Relaxed crystal structures

FeAsSe (P21/c), relaxed in r2SCAN:
{"group": "P2_1/c", "cell": {"a": 5.897, "b": 5.838, "c": 5.937, "beta": 112.9}, "sites": [["Fe", "4e", 0.2758, 0.0002, 0.2909], ["As", "4e", 0.1429, 0.6362, 0.377], ["Se", "4e", 0.3442, 0.3687, 0.1782]]}

FeHfTe (F-43m), relaxed in r2SCAN:
{"group": "F-43m", "cell": {"a": 6.018}, "sites": [["Hf", "4a", 0, 0, 0], ["Fe", "4c", 0.25, 0.25, 0.25], ["Te", "4b", 0.5, 0.5, 0.5]]}

WFeGe (F-43m), relaxed in r2SCAN:
{"group": "F-43m", "cell": {"a": 5.589}, "sites": [["W", "4a", 0, 0, 0], ["Fe", "4c", 0.25, 0.25, 0.25], ["Ge", "4b", 0.5, 0.5, 0.5]]}

PaFeSb (F-43m), relaxed in r2SCAN:
{"group": "F-43m", "cell": {"a": 6.344}, "sites": [["Pa", "4a", 0, 0, 0], ["Fe", "4c", 0.25, 0.25, 0.25], ["Sb", "4b", 0.5, 0.5, 0.5]]}

FeAsP (Pmn21), relaxed in r2SCAN:
{"group": "Pmn2_1", "cell": {"a": 2.797, "b": 5.095, "c": 5.797}, "sites": [["Fe", "2a", 0, 0.7673, 0], ["P", "2a", 0, 0.9303, 0.3596], ["As", "2a", 0, 0.5793, 0.6275]]}

TaFeAs (F-43m), relaxed in r2SCAN:
{"group": "F-43m", "cell": {"a": 5.658}, "sites": [["Ta", "4a", 0, 0, 0], ["Fe", "4c", 0.25, 0.25, 0.25], ["As", "4b", 0.5, 0.5, 0.5]]}
